Relaxed crystal structures

RbCuHfS3 (Cmcm), relaxed in PBE:
{"group": "Cmcm", "cell": {"a": 3.757, "b": 14.955, "c": 9.804}, "sites": [["Rb", "4c", 0, 0.744, 0.25], ["Cu", "4c", 0, 0.466, 0.25], ["Hf", "4a", 0, 0, 0], ["S", "4c", 0, 0.0588, 0.25], ["S", "8f", 0, 0.3859, 0.0506]]}
